Relaxed surfaces of Ga5As3S3 (Pmm2)

Miller indices refer to the conventional cell with roughly a = 11.7 Å, b = 3.8 Å, c = 5.5 Å. A slab's termination, or an adsorbate's site, needn't be the most stable one. Unless it was free, the lattice is the bulk crystal's, which may come from another functional.

A (010) slab (9 As, 15 Ga and 9 S atoms), relaxed in r2SCAN+rVV10 with the first 11 atoms held:
33
Lattice="5.5349 0 0 0 11.5516 0 0 0 23.6075" pbc="T T F"
S 1.276 1.817 10.837
Ga 0.015 3.746 10.837
As 1.363 5.776 10.837
Ga 0.015 7.806 10.837
S 1.276 9.734 10.837
S 3.967 0 12.771
Ga 2.653 1.772 12.771
As 4.113 3.729 12.771
Ga 2.806 5.776 12.771
As 4.113 7.823 12.771
Ga 2.653 9.779 12.771
As 1.607 5.776 6.608
S 1.314 1.859 7.059
S 1.314 9.693 7.059
Ga 0.433 3.842 7.374
Ga 0.433 7.71 7.374
Ga 2.655 1.736 8.843
Ga 2.777 5.776 8.796
Ga 2.655 9.816 8.843
As 4.099 3.745 8.89
As 4.099 7.807 8.89
S 4.003 0 9.008
S 1.237 1.794 14.669
S 1.237 9.757 14.669
Ga 5.473 3.765 14.787
As 1.339 5.776 14.757
Ga 5.473 7.787 14.787
Ga 2.932 1.892 16.178
Ga 2.932 9.66 16.178
Ga 3.157 5.776 16.306
As 4.279 3.722 16.954
As 4.279 7.83 16.954
S 3.59 0 17.116

A (110) slab (18 As, 30 Ga and 18 S atoms), relaxed in r2SCAN+rVV10:
66
Lattice="11.0698 0 0 0 12.1817 0 0 0 24.941" pbc="T T F"
S 6.731 0.982 7.418
S 1.321 0.504 7.519
As 4.368 6.937 7.459
Ga 3.718 4.584 7.567
As 8.923 6.341 7.721
Ga 5.491 2.753 8.015
S 8.986 10.371 8.235
Ga 0.341 2.193 8.47
As 1.416 4.337 8.61
S 3.887 10.338 8.62
As 7.228 4.737 8.74
Ga 2.942 8.368 8.747
Ga 8.227 8.417 8.823
Ga 7.889 12.164 9.11
Ga 2.638 12.087 9.257
Ga 10.863 6.105 9.36
Ga 5.564 6.332 9.526
As 9.529 1.737 9.879
As 4.118 1.814 9.88
S 1.157 7.916 10.125
S 6.648 8.16 10.454
Ga 2.715 3.641 10.639
Ga 8.337 3.748 10.651
S 1.252 11.5 11.091
S 6.749 11.523 11.09
As 4.069 5.561 11.315
As 9.687 5.583 11.42
Ga 10.991 1.11 11.744
Ga 5.525 1.181 11.705
Ga 2.548 7.33 12.03
Ga 8.144 7.38 12.092
As 6.847 3.065 12.448
S 3.874 9.064 12.44
As 1.312 2.979 12.493
S 9.409 9.162 12.501
Ga 2.609 10.846 12.849
Ga 8.082 10.895 12.911
Ga 5.456 4.934 13.197
Ga 11.06 4.863 13.236
As 4.152 0.461 13.521
As 9.604 0.483 13.626
S 1.214 6.703 13.851
S 6.787 6.725 13.85
Ga 2.802 2.296 14.29
Ga 8.25 2.403 14.302
S 1.113 10.066 14.487
S 6.692 10.31 14.816
As 9.653 4.23 15.061
As 3.994 4.307 15.062
Ga 0.029 11.894 15.415
Ga 5.328 12.121 15.581
Ga 8.173 6.139 15.684
Ga 2.354 6.062 15.831
Ga 2.692 9.809 16.118
As 1.693 1.307 16.201
Ga 8.477 9.857 16.194
As 6.951 1.706 16.331
S 9.422 7.888 16.321
Ga 5.876 3.851 16.471
S 3.451 7.854 16.706
Ga 11.025 3.291 16.926
As 3.388 11.884 17.22
Ga 9.253 1.459 17.374
S 6.856 5.54 17.422
S 1.196 5.062 17.523
As 9.903 11.289 17.482

A (312) slab (18 As, 30 Ga and 18 S atoms), relaxed in r2SCAN+rVV10 with the first 22 atoms held:
66
Lattice="9.5105 0 0 -0.0765 13.38 0 0 0 23.8754" pbc="T T F"
S 3.881 8.913 10.884
S 0.742 11.019 10.883
Ga 3.116 10.982 10.856
As 7.111 13.208 10.925
Ga 6.426 2.132 11.04
As 4.014 2.156 10.999
As 0.821 4.498 11.048
S 7.108 6.745 10.992
Ga -0.028 6.786 11.01
Ga 0.009 13.201 10.971
Ga 3.23 4.462 11.076
S 0.737 7.777 12.827
Ga -0.028 9.847 12.799
S 7.108 9.883 12.826
As 0.87 1.02 12.942
S 3.964 5.61 12.935
As 3.966 12.073 12.868
Ga 6.374 12.066 12.914
Ga 3.282 0.996 12.983
Ga 0.085 3.326 13.019
As 7.187 3.363 12.991
Ga 6.338 5.651 12.953
S 0.717 11.471 6.178
As 3.861 2.02 6.754
As 0.747 4.376 6.81
As 7.026 6.665 6.902
S 3.837 8.857 7.11
S 6.916 13.298 7.11
Ga 9.279 12.924 7.255
Ga 6.09 1.962 7.531
Ga 3.026 4.166 7.518
Ga 9.317 6.465 7.562
Ga 5.979 8.704 7.684
S 7.191 10.116 8.839
Ga 3.247 0.997 8.929
S 3.829 12.141 8.932
As 0.815 0.978 8.974
Ga 0.142 3.332 8.965
Ga 6.401 5.662 9.028
Ga 3.078 7.98 9.024
Ga 6.148 12.062 8.972
As 7.222 3.359 9.087
As 3.973 5.675 9.132
S 0.691 7.923 9.076
S 3.997 8.809 14.605
S 7.09 6.627 14.786
Ga 6.409 8.728 14.799
As 0.822 10.969 14.784
S 0.885 4.458 14.888
Ga 3.253 4.468 14.868
Ga 3.245 10.983 14.924
As 7.146 13.255 14.921
As 4.09 2.192 14.988
Ga 6.516 2.224 15.027
Ga 0.057 13.272 14.996
Ga 2.956 7.555 16.159
Ga -0.004 2.904 16.348
Ga 9.336 9.536 16.406
Ga 3.086 0.645 16.522
Ga 6.173 11.717 16.478
S 3.841 5.623 16.684
S 7.391 3.32 16.784
As 7.028 9.546 17.049
As 3.868 11.866 17.136
As 0.805 0.843 17.198
S 1.121 7.975 17.288

A (100) slab (3 As, 5 Ga and 3 S atoms), relaxed in r2SCAN+rVV10 with the first 3 atoms held:
11
Lattice="3.867 0 0 0 5.5349 0 0 0 23.4618" pbc="T T F"
S 0 1.276 10.929
Ga 1.934 2.653 10.973
S 1.934 3.967 12.746
As 0 1.183 6.713
Ga 1.934 2.414 7.379
Ga 0 0.072 8.921
As 1.934 4.151 9.028
S 0 1.304 14.427
Ga 1.934 2.678 14.558
Ga 0 5.094 15.829
As 1.934 3.958 16.645

A (010) slab (18 As, 30 Ga and 18 S atoms), relaxed in r2SCAN+rVV10:
66
Lattice="11.0698 0 0 0 11.5516 0 0 0 25.541" pbc="T T F"
S 3.391 0 6.525
As 4.286 3.681 6.686
As 4.286 7.87 6.686
Ga 3.312 5.776 7.285
Ga 2.965 1.905 7.555
Ga 2.965 9.647 7.555
As 7.075 5.776 8.523
Ga 5.685 3.804 8.787
As 1.358 5.776 8.752
Ga 5.685 7.747 8.787
S 6.718 1.811 8.873
S 6.718 9.741 8.873
S 1.219 1.807 9.069
S 1.219 9.745 9.069
Ga 0.18 3.786 9.328
Ga 0.18 7.766 9.328
S 3.908 0 10.682
Ga 7.998 1.719 10.672
As 4.105 3.757 10.746
Ga 8.147 5.776 10.651
As 4.105 7.795 10.746
Ga 7.998 9.833 10.672
S 9.376 0 10.923
As 9.476 3.725 10.861
Ga 2.78 5.776 10.909
As 9.476 7.827 10.861
Ga 2.673 1.805 11.059
Ga 2.673 9.746 11.059
S 6.73 1.837 12.723
Ga 5.457 3.77 12.746
As 6.831 5.776 12.733
Ga 5.457 7.782 12.746
S 6.73 9.715 12.723
S 1.196 1.837 12.818
Ga 10.992 3.77 12.795
As 1.296 5.776 12.808
Ga 10.992 7.782 12.795
S 1.196 9.715 12.818
Ga 8.208 1.805 14.482
Ga 8.208 9.746 14.482
S 3.841 0 14.618
Ga 8.315 5.776 14.632
As 3.941 3.725 14.68
As 3.941 7.827 14.68
As 9.64 3.757 14.795
As 9.64 7.795 14.795
S 9.443 0 14.859
Ga 2.463 1.719 14.869
Ga 2.612 5.776 14.89
Ga 2.463 9.833 14.869
Ga 5.715 3.786 16.213
Ga 5.715 7.766 16.213
S 6.754 1.807 16.472
S 6.754 9.745 16.472
S 1.183 1.811 16.668
S 1.183 9.741 16.668
Ga 0.15 3.804 16.754
As 6.893 5.776 16.789
Ga 0.15 7.747 16.754
As 1.54 5.776 17.018
Ga 8.5 1.905 17.986
Ga 8.5 9.647 17.986
Ga 8.846 5.776 18.256
As 9.821 3.681 18.855
As 9.821 7.87 18.855
S 8.926 0 19.016
